Relaxed structures from a DFT study of interstitial H near the interface of pseudomorphic Al0.25Ga0.75N on GaN(0001)

They can include metastable forms and reference structures, such as a clean host or a free molecule. Learned potentials proposed many of the starting structures, and made any amorphous part.

A periodic cell (Al20Ga140HN160, charge -1), relaxed in r2SCAN:
321
Lattice="12.7344 0 0 0 11.0283 0 0 0 25.7721" pbc="T T T"
N 3.181 1.835 0.663
N 6.365 1.837 0.71
N 9.547 1.835 0.664
N 12.731 1.837 0.708
N 1.587 4.592 0.707
N 4.775 4.591 0.708
N 7.954 4.591 0.71
N 11.14 4.591 0.708
N 6.364 7.35 0.663
N 12.731 7.35 0.662
N 3.181 7.352 0.707
N 9.547 7.352 0.709
N 1.59 10.106 0.708
N 4.771 10.106 0.708
N 7.957 10.107 0.709
N 11.137 10.106 0.708
Ga 1.594 0.92 1.336
Ga 4.767 0.92 1.336
Ga 7.961 0.919 1.339
Ga 11.134 0.92 1.336
Ga 3.18 3.668 1.334
Ga 6.364 3.673 1.349
Ga 9.547 3.667 1.337
Ga 12.731 3.674 1.346
Ga 1.583 6.434 1.334
Ga 4.778 6.433 1.335
Ga 7.951 6.433 1.336
Ga 11.144 6.433 1.335
Ga 3.181 9.188 1.346
Ga 6.364 9.182 1.336
Ga 9.547 9.188 1.348
Ga 12.731 9.182 1.335
N 1.59 0.92 3.288
N 4.771 0.918 3.288
N 7.958 0.917 3.292
N 11.136 0.918 3.288
N 3.181 3.672 3.285
N 6.365 3.672 3.297
N 9.546 3.67 3.29
N 12.731 3.674 3.292
N 1.587 6.431 3.285
N 4.776 6.431 3.287
N 7.954 6.43 3.288
N 11.139 6.431 3.287
N 3.181 9.189 3.293
N 6.365 9.187 3.288
N 9.546 9.189 3.295
N 12.73 9.187 3.286
Ga 3.183 1.837 3.934
Ga 6.364 1.833 3.935
Ga 9.548 1.834 3.939
Ga 12.729 1.837 3.93
Ga 1.589 4.592 3.928
Ga 4.772 4.591 3.929
Ga 7.957 4.592 3.933
Ga 11.138 4.591 3.929
Ga 3.181 7.349 3.926
Ga 12.731 7.35 3.93
Ga 6.366 7.351 3.933
Ga 9.546 7.35 3.93
Ga 1.588 10.109 3.927
Ga 4.774 10.108 3.93
Ga 7.955 10.106 3.936
Ga 11.139 10.108 3.93
N 3.185 1.84 5.881
N 6.364 1.832 5.887
N 9.548 1.833 5.889
N 12.727 1.84 5.879
N 1.589 4.591 5.876
N 4.774 4.588 5.878
N 7.956 4.591 5.884
N 11.138 4.588 5.878
N 3.183 7.349 5.873
N 12.729 7.349 5.875
N 6.368 7.353 5.88
N 9.544 7.353 5.878
N 1.589 10.112 5.874
N 4.775 10.109 5.879
N 7.956 10.105 5.888
N 11.137 10.109 5.879
Ga 1.588 0.925 6.515
Ga 4.771 0.914 6.533
Ga 7.956 0.914 6.532
Ga 11.142 0.914 6.533
Ga 3.179 3.678 6.53
Ga 6.364 3.671 6.528
Ga 9.548 3.671 6.529
Ga 12.733 3.677 6.53
Ga 1.589 6.43 6.516
Ga 4.778 6.428 6.513
Ga 7.956 6.431 6.527
Ga 11.133 6.427 6.513
Ga 3.181 9.189 6.517
Ga 6.362 9.189 6.533
Ga 9.55 9.189 6.533
Ga 12.731 9.19 6.518
N 1.589 0.941 8.453
N 4.768 0.913 8.483
N 7.956 0.912 8.482
N 11.144 0.913 8.483
N -0.001 3.684 8.481
N 3.178 3.684 8.479
N 6.365 3.666 8.48
N 9.546 3.666 8.479
N 1.589 6.434 8.456
N 4.789 6.421 8.451
N 7.956 6.427 8.476
N 11.122 6.421 8.451
N 3.179 9.189 8.459
N 6.359 9.189 8.483
N 9.553 9.189 8.485
N 12.733 9.189 8.457
Ga 0 1.844 9.122
Ga 3.178 1.845 9.12
Ga 6.362 1.826 9.125
Ga 9.551 1.828 9.123
Ga 1.59 4.615 9.142
Ga 4.774 4.594 9.119
Ga 7.957 4.589 9.121
Ga 11.136 4.594 9.119
Ga 3.194 7.342 9.09
Ga 6.364 7.348 9.117
Ga 9.548 7.346 9.119
Ga 12.718 7.343 9.088
Ga 1.588 10.127 9.091
Ga 4.757 10.099 9.144
Ga 7.955 10.102 9.128
Ga 11.157 10.099 9.144
N 3.256 7.306 11.002
N 12.656 7.308 10.998
N 1.587 10.2 11.004
N 6.363 1.818 11.078
N 9.55 1.821 11.073
N 3.188 1.864 11.07
N 12.724 1.862 11.075
N 1.591 4.641 11.092
N 4.786 4.583 11.072
N 7.959 4.585 11.076
N 11.122 4.583 11.072
N 6.38 7.348 11.067
N 9.533 7.346 11.072
N 4.74 10.089 11.093
N 7.954 10.099 11.08
N 11.176 10.089 11.093
Ga 1.59 0.948 11.698
Ga 4.755 0.901 11.713
Ga 7.958 0.906 11.715
Ga 11.153 0.901 11.713
Ga 0.006 3.702 11.703
Ga 3.172 3.701 11.714
Ga 6.365 3.66 11.702
Ga 9.547 3.658 11.713
Ga 4.793 6.423 11.699
Ga 7.954 6.429 11.713
Ga 11.123 6.423 11.699
Ga 1.587 6.559 11.743
Ga 0.104 9.126 11.744
Ga 3.074 9.129 11.734
Ga 6.344 9.186 11.713
Ga 9.568 9.188 11.702
H 1.589 8.271 12.359
N 1.62 0.933 13.671
N 4.749 0.94 13.678
N 7.987 0.935 13.678
N 11.101 0.94 13.678
N 3.185 3.63 13.679
N 9.546 3.64 13.677
N 6.366 3.676 13.652
N 12.727 3.666 13.656
N 1.556 6.401 13.733
N 4.803 6.449 13.67
N 7.925 6.449 13.677
N 11.172 6.449 13.671
N 3.221 9.211 13.707
N 6.371 9.152 13.678
N 9.541 9.188 13.654
N 12.689 9.175 13.733
Al 3.182 1.83 14.273
Ga 6.364 1.84 14.287
Al 9.547 1.839 14.276
Ga 12.73 1.829 14.284
Ga 1.589 4.572 14.303
Ga 4.769 4.595 14.285
Ga 7.956 4.595 14.286
Ga 11.143 4.595 14.285
Al 0.003 7.354 14.283
Ga 3.171 7.355 14.29
Al 6.361 7.351 14.274
Ga 9.551 7.352 14.285
Ga 1.588 10.097 14.289
Ga 4.79 10.117 14.304
Ga 7.956 10.104 14.287
Ga 11.122 10.117 14.303
N 3.183 1.832 16.174
N 9.546 1.838 16.175
N 6.366 1.874 16.25
N 12.729 1.868 16.25
N 4.804 4.574 16.249
N 7.925 4.576 16.248
N 11.17 4.574 16.25
N 12.728 7.348 16.185
N 6.364 7.35 16.174
N 9.547 7.386 16.25
N 1.558 4.56 16.268
N 3.183 7.384 16.259
N 1.619 10.091 16.259
N 4.753 10.095 16.268
N 7.986 10.09 16.251
N 11.096 10.096 16.268
Ga 1.594 0.919 16.848
Ga 7.962 0.92 16.847
Al 6.364 3.675 16.843
Ga 9.547 3.668 16.847
Al 12.729 3.669 16.849
Ga 1.583 6.428 16.843
Ga 4.777 6.434 16.848
Ga 7.949 6.435 16.846
Ga 11.145 6.434 16.849
Al 3.183 9.189 16.841
Ga 12.727 9.184 16.844
Ga 4.769 0.923 16.853
Ga 11.131 0.923 16.853
Ga 3.183 3.662 16.851
Ga 6.367 9.181 16.853
Al 9.544 9.188 16.85
N 6.364 3.674 18.739
N 12.728 3.672 18.744
N 3.181 9.188 18.74
N 9.544 9.186 18.745
N 1.622 0.937 18.811
N 4.74 0.938 18.814
N 7.989 0.936 18.81
N 11.105 0.938 18.814
N 3.183 3.634 18.813
N 9.546 3.635 18.809
N 1.555 6.448 18.81
N 4.807 6.449 18.811
N 7.922 6.449 18.808
N 11.17 6.449 18.811
N 6.366 9.148 18.814
N 12.729 9.15 18.81
Al 3.18 1.835 19.411
Ga 6.364 1.843 19.41
Al 9.547 1.836 19.41
Ga 12.731 1.841 19.411
Ga 1.583 4.589 19.406
Ga 4.778 4.589 19.41
Ga 7.95 4.59 19.408
Ga 11.143 4.589 19.41
Al 6.364 7.348 19.41
Al 12.731 7.35 19.406
Ga 3.18 7.356 19.405
Ga 9.546 7.355 19.41
Ga 1.593 10.103 19.405
Ga 4.766 10.103 19.407
Ga 7.961 10.104 19.412
Ga 11.133 10.103 19.407
N 3.18 1.835 21.302
N 9.547 1.836 21.3
N 6.364 7.349 21.3
N 12.731 7.349 21.298
N 6.364 1.874 21.37
N 12.731 1.873 21.372
N 1.555 4.572 21.369
N 4.806 4.573 21.37
N 7.922 4.573 21.369
N 11.171 4.573 21.37
N 3.181 7.387 21.368
N 9.547 7.387 21.371
N 1.621 10.087 21.368
N 4.739 10.087 21.369
N 7.988 10.088 21.372
N 11.105 10.088 21.369
Ga 1.595 0.919 21.97
Ga 4.766 0.92 21.97
Ga 7.962 0.921 21.972
Ga 11.132 0.92 21.97
Ga 3.18 3.666 21.97
Al 6.364 3.674 21.972
Ga 9.547 3.666 21.971
Al 12.731 3.673 21.971
Ga 1.582 6.434 21.968
Ga 4.778 6.434 21.97
Ga 7.949 6.434 21.971
Ga 11.146 6.434 21.97
Al 3.18 9.187 21.97
Ga 6.363 9.18 21.97
Al 9.547 9.188 21.972
Ga 12.731 9.18 21.968
N 1.623 0.937 23.927
N 4.738 0.937 23.927
N 7.99 0.937 23.928
N 11.104 0.937 23.928
N 3.18 3.633 23.927
N 9.547 3.633 23.928
N 6.364 3.673 23.865
N 12.73 3.674 23.864
N 1.553 6.451 23.926
N 4.807 6.451 23.927
N 7.921 6.45 23.928
N 11.174 6.451 23.927
N 6.364 9.147 23.928
N 12.731 9.147 23.926
N 3.18 9.188 23.863
N 9.547 9.188 23.865
Al 3.18 1.835 24.538
Ga 6.364 1.84 24.531
Al 9.547 1.835 24.54
Ga 12.731 1.84 24.529
Ga 1.585 4.59 24.528
Ga 4.776 4.59 24.529
Ga 7.952 4.59 24.531
Ga 11.143 4.59 24.53
Al 6.364 7.35 24.539
Al 12.731 7.35 24.537
Ga 3.18 7.354 24.528
Ga 9.547 7.354 24.53
Ga 1.592 10.104 24.529
Ga 4.768 10.104 24.529
Ga 7.959 10.105 24.53
Ga 11.135 10.104 24.529

A periodic cell (Al20Ga140HN160, net moment 1 μB), relaxed in r2SCAN:
321
Lattice="12.7344 0 0 0 11.0283 0 0 0 25.7721" pbc="T T T"
N -0.001 1.841 0.714
N 3.183 1.839 0.668
N 6.366 1.84 0.709
N 9.55 1.839 0.668
N 1.589 4.594 0.714
N 4.776 4.595 0.711
N 7.957 4.595 0.711
N 11.144 4.594 0.714
N -0.001 7.351 0.668
N 3.182 7.354 0.711
N 6.366 7.354 0.663
N 9.55 7.354 0.711
N 1.593 10.11 0.711
N 4.774 10.109 0.709
N 7.959 10.109 0.709
N 11.139 10.11 0.711
Ga 1.595 0.923 1.335
Ga 4.77 0.922 1.332
Ga 7.962 0.922 1.332
Ga 11.137 0.923 1.335
Ga -0.001 3.677 1.349
Ga 3.182 3.672 1.335
Ga 6.366 3.676 1.343
Ga 9.55 3.672 1.335
Ga 1.586 6.436 1.335
Ga 4.781 6.437 1.332
Ga 7.952 6.437 1.332
Ga 11.146 6.436 1.335
Ga -0.001 9.185 1.33
Ga 3.184 9.191 1.344
Ga 6.366 9.185 1.334
Ga 9.549 9.191 1.344
N 1.591 0.921 3.293
N 4.774 0.919 3.286
N 7.957 0.919 3.286
N 11.141 0.921 3.293
N -0.001 3.677 3.304
N 3.182 3.676 3.292
N 6.366 3.675 3.293
N 9.55 3.676 3.292
N 1.59 6.433 3.293
N 4.778 6.436 3.286
N 7.954 6.436 3.286
N 11.142 6.433 3.293
N -0.001 9.189 3.284
N 3.184 9.191 3.293
N 6.366 9.189 3.288
N 9.548 9.191 3.293
Ga -0.001 1.839 3.929
Ga 3.187 1.837 3.92
Ga 6.366 1.838 3.923
Ga 9.546 1.837 3.92
Ga 1.591 4.596 3.929
Ga 4.777 4.598 3.919
Ga 7.955 4.598 3.919
Ga 11.141 4.596 3.929
Ga -0.001 7.355 3.92
Ga 3.187 7.353 3.919
Ga 6.366 7.354 3.928
Ga 9.545 7.353 3.919
Ga 1.591 10.107 3.919
Ga 4.777 10.11 3.924
Ga 7.956 10.11 3.924
Ga 11.142 10.107 3.919
N -0.001 1.84 5.898
N 3.189 1.835 5.873
N 6.366 1.839 5.88
N 9.543 1.835 5.873
N 1.59 4.595 5.898
N 4.779 4.599 5.874
N 7.953 4.599 5.874
N 11.143 4.595 5.898
N -0.001 7.359 5.873
N 3.189 7.355 5.874
N 6.366 7.354 5.883
N 9.543 7.355 5.874
N 1.592 10.104 5.874
N 4.777 10.11 5.88
N 7.956 10.11 5.88
N 11.14 10.104 5.874
Ga 1.605 0.91 6.495
Ga 4.779 0.917 6.516
Ga 7.953 0.917 6.516
Ga 11.128 0.91 6.495
Ga -0.001 3.677 6.524
Ga 3.198 3.671 6.495
Ga 6.366 3.676 6.514
Ga 9.534 3.671 6.495
Ga 4.777 6.434 6.516
Ga 7.956 6.434 6.516
Ga 1.594 6.45 6.495
Ga 11.138 6.45 6.495
Ga -0.001 9.195 6.513
Ga 3.187 9.191 6.514
Ga 6.366 9.191 6.518
Ga 9.545 9.191 6.514
N 1.614 0.901 8.451
N 4.778 0.919 8.473
N 7.954 0.919 8.473
N 11.118 0.901 8.451
N 3.209 3.666 8.451
N 6.366 3.674 8.474
N 9.523 3.666 8.451
N 4.776 6.432 8.474
N 7.957 6.432 8.474
N 1.597 6.463 8.451
N 11.135 6.464 8.451
N -0.001 9.195 8.473
N 3.19 9.192 8.474
N 6.366 9.19 8.475
N 9.542 9.192 8.474
N -0.001 3.677 8.558
Ga -0.001 1.747 9.026
Ga 1.67 4.641 9.026
Ga 11.063 4.641 9.026
Ga 3.191 1.834 9.106
Ga 6.366 1.837 9.113
Ga 9.541 1.834 9.106
Ga 4.787 4.598 9.113
Ga 7.945 4.598 9.113
Ga -0.001 7.36 9.105
Ga 3.195 7.362 9.113
Ga 6.366 7.355 9.111
Ga 9.537 7.362 9.113
Ga 1.598 10.097 9.112
Ga 4.78 10.112 9.114
Ga 7.952 10.112 9.114
Ga 11.134 10.097 9.112
N -0.001 1.792 11.017
Ga -0.001 3.677 11
N 1.631 4.619 11.017
N 11.102 4.619 11.017
N 3.18 1.84 11.063
N 6.366 1.837 11.072
N 9.553 1.84 11.063
N 4.771 4.596 11.072
N 7.962 4.596 11.072
N 3.182 7.35 11.072
N 9.551 7.35 11.072
N -0.001 7.351 11.062
N 6.366 7.353 11.066
N 1.589 10.112 11.071
N 4.777 10.112 11.072
N 7.955 10.112 11.072
N 11.143 10.111 11.071
Ga 1.602 0.917 11.713
Ga 4.775 0.919 11.712
Ga 7.957 0.919 11.712
Ga 11.131 0.917 11.713
Ga 3.19 3.669 11.713
Ga 6.366 3.676 11.701
Ga 9.543 3.669 11.713
Ga 1.588 6.444 11.713
Ga 4.777 6.435 11.712
Ga 7.955 6.435 11.712
Ga 11.144 6.444 11.713
Ga -0.001 9.191 11.712
Ga 3.186 9.191 11.701
Ga 6.366 9.189 11.712
Ga 9.546 9.191 11.701
H 12.732 3.677 12.896
N 6.366 3.675 13.649
N 3.184 9.192 13.649
N 9.548 9.192 13.649
N 1.618 0.938 13.674
N 4.74 0.94 13.673
N 7.992 0.941 13.673
N 11.115 0.938 13.674
N 3.179 3.643 13.674
N 9.553 3.643 13.674
N 1.561 6.447 13.674
N 11.172 6.448 13.674
N 4.806 6.451 13.674
N 7.927 6.451 13.674
N -0.001 9.15 13.674
N 6.366 9.156 13.674
N -0.001 3.676 13.905
Al 3.182 1.839 14.285
Ga 6.366 1.838 14.293
Al 9.55 1.838 14.285
Ga 4.782 4.597 14.294
Ga 7.95 4.597 14.294
Al -0.001 7.351 14.286
Ga 3.189 7.359 14.294
Al 6.366 7.355 14.279
Ga 9.544 7.359 14.294
Ga 1.594 10.102 14.294
Ga 4.776 10.112 14.292
Ga 7.957 10.112 14.292
Ga 11.138 10.101 14.294
Ga -0.001 1.774 14.354
Ga 1.647 4.628 14.355
Ga 11.086 4.628 14.355
N 3.18 1.84 16.177
N 9.553 1.84 16.177
N 6.366 1.875 16.248
N 4.806 4.577 16.249
N 7.927 4.577 16.249
N -0.001 7.35 16.177
N 3.183 7.389 16.249
N 6.366 7.353 16.172
N 9.55 7.389 16.249
N 1.623 10.091 16.25
N 4.743 10.093 16.248
N 7.989 10.093 16.248
N 11.11 10.091 16.25
N -0.001 1.863 16.287
N 1.57 4.584 16.287
N 11.162 4.584 16.287
Ga 1.605 0.916 16.874
Ga 4.77 0.923 16.856
Ga 7.963 0.923 16.856
Ga 11.127 0.916 16.874
Al -0.001 3.677 16.871
Ga 3.192 3.666 16.874
Al 6.366 3.676 16.852
Ga 9.54 3.666 16.874
Ga 1.587 6.448 16.874
Ga 4.782 6.438 16.856
Ga 7.951 6.438 16.856
Ga 11.145 6.448 16.874
Ga -0.001 9.184 16.858
Al 3.185 9.191 16.852
Ga 6.366 9.184 16.854
Al 9.547 9.191 16.852
N 6.366 3.677 18.741
N 3.183 9.191 18.741
N 9.549 9.191 18.741
N 1.627 0.937 18.823
N 4.742 0.939 18.811
N 7.991 0.939 18.811
N 11.105 0.937 18.823
N 3.185 3.637 18.823
N 9.547 3.637 18.823
N -0.001 3.677 18.755
N 1.558 6.456 18.823
N 4.808 6.453 18.81
N 7.925 6.452 18.81
N 11.175 6.457 18.823
N -0.001 9.153 18.813
N 6.366 9.152 18.809
Ga -0.001 1.843 19.424
Al 3.186 1.837 19.424
Ga 6.366 1.845 19.417
Al 9.547 1.837 19.424
Ga 1.587 4.593 19.424
Ga 4.783 4.593 19.421
Ga 7.949 4.593 19.421
Ga 11.146 4.593 19.424
Al -0.001 7.356 19.424
Ga 3.186 7.361 19.421
Al 6.366 7.353 19.414
Ga 9.547 7.361 19.421
Ga 1.598 10.104 19.422
Ga 4.769 10.106 19.416
Ga 7.963 10.107 19.416
Ga 11.135 10.104 19.422
N 3.184 1.838 21.308
N 9.549 1.838 21.308
N -0.001 7.354 21.308
N 6.366 7.353 21.301
N -0.001 1.876 21.377
N 6.366 1.877 21.372
N 1.558 4.577 21.377
N 4.808 4.577 21.375
N 7.924 4.577 21.375
N 11.174 4.577 21.377
N 3.184 7.391 21.375
N 9.549 7.391 21.375
N 1.624 10.09 21.376
N 4.741 10.091 21.371
N 7.991 10.091 21.371
N 11.108 10.09 21.376
Ga 1.598 0.923 21.98
Ga 4.769 0.923 21.978
Ga 7.964 0.923 21.978
Ga 11.135 0.923 21.98
Al -0.001 3.677 21.98
Ga 3.183 3.669 21.979
Al 6.366 3.676 21.979
Ga 9.549 3.669 21.979
Ga 1.585 6.438 21.979
Ga 4.782 6.438 21.978
Ga 7.95 6.438 21.978
Ga 11.147 6.438 21.979
Ga -0.001 9.183 21.981
Al 3.184 9.191 21.979
Ga 6.366 9.183 21.975
Al 9.549 9.191 21.979
N 1.626 0.94 23.933
N 4.739 0.94 23.931
N 7.993 0.94 23.931
N 11.107 0.94 23.933
N 3.183 3.636 23.933
N 9.55 3.636 23.933
N -0.001 3.677 23.87
N 6.366 3.677 23.868
N 1.556 6.454 23.933
N 4.809 6.454 23.931
N 7.923 6.454 23.931
N 11.176 6.454 23.933
N -0.001 9.15 23.934
N 3.183 9.191 23.868
N 6.366 9.15 23.928
N 9.549 9.191 23.868
Ga -0.001 1.843 24.535
Al 3.183 1.839 24.542
Ga 6.366 1.843 24.532
Al 9.55 1.839 24.543
Ga 1.587 4.593 24.534
Ga 4.778 4.594 24.533
Ga 7.954 4.594 24.533
Ga 11.145 4.593 24.534
Al -0.001 7.352 24.543
Ga 3.183 7.357 24.533
Al 6.366 7.353 24.54
Ga 9.55 7.357 24.533
Ga 1.595 10.108 24.533
Ga 4.771 10.107 24.532
Ga 7.961 10.107 24.532
Ga 11.137 10.108 24.533

A periodic cell (Al20Ga140HN160, net moment 1 μB), relaxed in r2SCAN:
321
Lattice="12.7344 0 0 0 11.0283 0 0 0 25.7721" pbc="T T T"
N -0.001 1.841 0.709
N 3.183 1.839 0.663
N 6.367 1.841 0.709
N 9.55 1.839 0.663
N 1.589 4.596 0.709
N 4.776 4.596 0.709
N 7.957 4.596 0.709
N 11.144 4.596 0.709
N -0.001 7.354 0.663
N 3.183 7.355 0.709
N 6.367 7.354 0.664
N 9.55 7.355 0.709
N 1.593 10.11 0.709
N 4.773 10.11 0.709
N 7.96 10.11 0.709
N 11.14 10.11 0.709
Ga 1.596 0.923 1.334
Ga 4.77 0.923 1.334
Ga 7.963 0.923 1.334
Ga 11.137 0.923 1.334
Ga -0.001 3.678 1.345
Ga 3.183 3.672 1.334
Ga 6.366 3.677 1.345
Ga 9.55 3.672 1.334
Ga 1.586 6.437 1.334
Ga 4.78 6.437 1.334
Ga 7.953 6.437 1.334
Ga 11.147 6.437 1.333
Ga -0.001 9.186 1.333
Ga 3.183 9.192 1.345
Ga 6.366 9.186 1.334
Ga 9.55 9.192 1.345
N 1.593 0.921 3.289
N 4.773 0.921 3.289
N 7.96 0.921 3.289
N 11.14 0.921 3.289
N -0.001 3.677 3.296
N 3.183 3.675 3.289
N 6.366 3.677 3.296
N 9.55 3.675 3.289
N 1.589 6.436 3.289
N 4.777 6.436 3.289
N 7.956 6.435 3.289
N 11.143 6.436 3.289
N -0.001 9.189 3.289
N 3.183 9.192 3.296
N 6.366 9.19 3.289
N 9.55 9.192 3.296
Ga -0.001 1.838 3.926
Ga 3.183 1.839 3.93
Ga 6.367 1.838 3.927
Ga 9.55 1.839 3.93
Ga 1.592 4.597 3.926
Ga 4.774 4.597 3.926
Ga 7.959 4.597 3.926
Ga 11.141 4.597 3.926
Ga -0.001 7.354 3.929
Ga 3.183 7.353 3.926
Ga 6.367 7.354 3.93
Ga 9.55 7.353 3.926
Ga 1.59 10.111 3.926
Ga 4.776 10.111 3.927
Ga 7.957 10.111 3.927
Ga 11.143 10.111 3.926
N -0.001 1.838 5.881
N 3.183 1.839 5.883
N 6.367 1.839 5.882
N 9.55 1.839 5.883
N 1.592 4.596 5.881
N 4.775 4.596 5.881
N 7.958 4.596 5.881
N 11.141 4.596 5.881
N -0.001 7.354 5.883
N 3.184 7.353 5.881
N 6.367 7.354 5.883
N 9.55 7.353 5.881
N 1.591 10.111 5.88
N 4.776 10.111 5.881
N 7.958 10.111 5.882
N 11.142 10.111 5.881
Ga 1.591 0.919 6.518
Ga 4.775 0.92 6.519
Ga 7.958 0.92 6.519
Ga 11.142 0.919 6.518
Ga -0.001 3.677 6.517
Ga 3.184 3.677 6.518
Ga 6.367 3.677 6.519
Ga 9.55 3.677 6.518
Ga 1.592 6.434 6.517
Ga 4.775 6.434 6.518
Ga 7.958 6.434 6.518
Ga 11.141 6.434 6.517
Ga -0.001 9.192 6.518
Ga 3.183 9.192 6.518
Ga 6.367 9.192 6.519
Ga 9.55 9.192 6.518
N 1.592 0.919 8.472
N 4.775 0.92 8.474
N 7.958 0.921 8.474
N 11.141 0.919 8.472
N -0.001 3.676 8.473
N 3.184 3.677 8.472
N 6.367 3.677 8.476
N 9.549 3.677 8.472
N 1.592 6.434 8.471
N 4.776 6.433 8.471
N 7.957 6.433 8.471
N 11.141 6.434 8.471
N -0.001 9.193 8.471
N 3.183 9.193 8.474
N 6.367 9.192 8.473
N 9.55 9.193 8.474
Ga -0.001 1.835 9.107
Ga 3.183 1.839 9.109
Ga 6.367 1.838 9.112
Ga 9.55 1.839 9.109
Ga 1.593 4.596 9.107
Ga 4.774 4.597 9.111
Ga 7.96 4.597 9.111
Ga 11.14 4.596 9.107
Ga -0.001 7.354 9.104
Ga 3.185 7.353 9.106
Ga 6.367 7.354 9.108
Ga 9.548 7.353 9.106
Ga 1.59 10.11 9.111
Ga 4.776 10.112 9.111
Ga 7.957 10.112 9.111
Ga 11.143 10.11 9.111
N 0 1.831 11.061
N 3.183 1.839 11.062
N 6.367 1.838 11.067
N 9.551 1.839 11.062
N 1.594 4.596 11.061
N 4.772 4.598 11.067
N 7.961 4.598 11.067
N 11.139 4.597 11.061
N 0 7.353 11.055
N 3.189 7.354 11.059
N 6.367 7.354 11.061
N 9.545 7.354 11.059
N 1.589 10.109 11.067
N 4.778 10.113 11.067
N 7.956 10.113 11.067
N 11.145 10.109 11.067
Ga 1.593 0.919 11.706
Ga 4.774 0.922 11.706
Ga 7.96 0.922 11.706
Ga 11.141 0.919 11.706
Ga -0.001 3.673 11.682
Ga 3.182 3.676 11.706
Ga 6.367 3.678 11.695
Ga 9.552 3.676 11.706
Ga 1.595 6.437 11.69
Ga 4.777 6.436 11.705
Ga 7.956 6.436 11.705
Ga 11.139 6.437 11.69
Ga 0 9.185 11.709
Ga 3.184 9.192 11.694
Ga 6.367 9.19 11.706
Ga 9.549 9.192 11.694
N -0.001 3.655 13.623
N 6.367 3.678 13.643
N 1.586 6.466 13.64
N 11.147 6.466 13.641
N 3.187 9.195 13.642
N 9.546 9.195 13.642
N 1.624 0.933 13.666
N 4.745 0.941 13.666
N 7.989 0.941 13.666
N 11.11 0.932 13.666
N 3.181 3.642 13.667
N 9.552 3.642 13.667
N 4.81 6.452 13.665
N 7.923 6.452 13.665
N -0.001 9.145 13.67
N 6.367 9.157 13.666
Ga 0 1.831 14.28
Al 3.182 1.839 14.27
Ga 6.367 1.842 14.283
Al 9.552 1.839 14.27
Ga 1.584 4.601 14.278
Ga 4.774 4.597 14.283
Ga 7.959 4.597 14.282
Ga 11.15 4.601 14.279
Al 0 7.332 14.271
Ga 3.193 7.359 14.28
Al 6.367 7.354 14.27
Ga 9.541 7.359 14.28
Ga 1.591 10.104 14.283
Ga 4.776 10.113 14.283
Ga 7.957 10.114 14.283
Ga 11.143 10.104 14.283
H 0 5.561 15.109
N 3.187 1.837 16.165
N 9.547 1.837 16.165
N 0 1.876 16.239
N 6.367 1.875 16.241
N 4.809 4.579 16.24
N 7.924 4.579 16.24
N 0 7.373 16.186
N 3.185 7.391 16.239
N 6.367 7.354 16.165
N 9.549 7.391 16.239
N 1.624 10.097 16.241
N 4.745 10.092 16.24
N 7.989 10.092 16.24
N 11.109 10.096 16.241
N 1.577 4.57 16.258
N 11.156 4.57 16.258
Ga 1.599 0.927 16.845
Ga 4.771 0.922 16.845
Ga 7.963 0.922 16.845
Ga 11.134 0.927 16.845
Al -0.001 3.674 16.848
Al 6.367 3.677 16.841
Ga 4.782 6.438 16.845
Ga 7.951 6.438 16.845
Al 3.184 9.193 16.841
Ga 6.367 9.184 16.845
Al 9.55 9.193 16.841
Ga 3.197 3.663 16.852
Ga 9.536 3.663 16.852
Ga 1.593 6.441 16.856
Ga 11.14 6.441 16.856
Ga -0.001 9.205 16.854
N -0.001 3.677 18.737
N 6.366 3.677 18.733
N 3.183 9.192 18.733
N 9.55 9.192 18.733
N 1.625 0.941 18.802
N 4.742 0.939 18.802
N 7.991 0.939 18.802
N 11.108 0.941 18.802
N 3.187 3.638 18.808
N 9.546 3.638 18.808
N 1.56 6.455 18.808
N 4.808 6.454 18.802
N 7.925 6.454 18.802
N 11.174 6.455 18.808
N -0.001 9.158 18.808
N 6.367 9.153 18.802
Ga -0.001 1.845 19.409
Al 3.184 1.838 19.409
Ga 6.367 1.846 19.408
Al 9.549 1.838 19.409
Ga 1.587 4.592 19.409
Ga 4.782 4.594 19.41
Ga 7.951 4.594 19.41
Ga 11.146 4.592 19.409
Al 0 7.356 19.408
Ga 3.185 7.362 19.41
Al 6.367 7.354 19.406
Ga 9.548 7.362 19.41
Ga 1.599 10.109 19.41
Ga 4.77 10.107 19.407
Ga 7.963 10.107 19.407
Ga 11.134 10.109 19.41
N 3.183 1.839 21.297
N 9.55 1.839 21.297
N 0 7.354 21.296
N 6.367 7.354 21.295
N -0.001 1.877 21.366
N 6.367 1.878 21.365
N 1.559 4.577 21.366
N 4.808 4.578 21.367
N 7.925 4.578 21.367
N 11.174 4.577 21.366
N 3.184 7.392 21.367
N 9.55 7.392 21.367
N 1.625 10.092 21.367
N 4.742 10.091 21.365
N 7.991 10.092 21.365
N 11.108 10.092 21.367
Ga 1.598 0.924 21.971
Ga 4.769 0.924 21.97
Ga 7.964 0.924 21.97
Ga 11.135 0.924 21.971
Al -0.001 3.678 21.971
Ga 3.183 3.67 21.97
Al 6.366 3.677 21.971
Ga 9.55 3.67 21.97
Ga 1.585 6.438 21.97
Ga 4.782 6.439 21.971
Ga 7.951 6.439 21.971
Ga 11.148 6.439 21.97
Ga -0.001 9.185 21.97
Al 3.183 9.192 21.971
Ga 6.367 9.184 21.97
Al 9.549 9.192 21.971
N 1.626 0.941 23.927
N 4.74 0.94 23.926
N 7.993 0.941 23.926
N 11.107 0.941 23.927
N 3.183 3.637 23.926
N 9.55 3.637 23.926
N -0.001 3.678 23.863
N 6.366 3.677 23.863
N 1.556 6.455 23.926
N 4.81 6.455 23.926
N 7.923 6.455 23.926
N 11.177 6.455 23.926
N -0.001 9.152 23.926
N 3.183 9.192 23.863
N 6.366 9.151 23.926
N 9.55 9.192 23.863
Ga -0.001 1.844 24.529
Al 3.183 1.839 24.538
Ga 6.367 1.844 24.529
Al 9.55 1.839 24.538
Ga 1.587 4.594 24.529
Ga 4.779 4.594 24.529
Ga 7.954 4.594 24.529
Ga 11.146 4.594 24.529
Al -0.001 7.354 24.537
Ga 3.183 7.358 24.529
Al 6.367 7.354 24.538
Ga 9.55 7.358 24.529
Ga 1.595 10.108 24.529
Ga 4.771 10.108 24.529
Ga 7.962 10.108 24.529
Ga 11.138 10.108 24.529
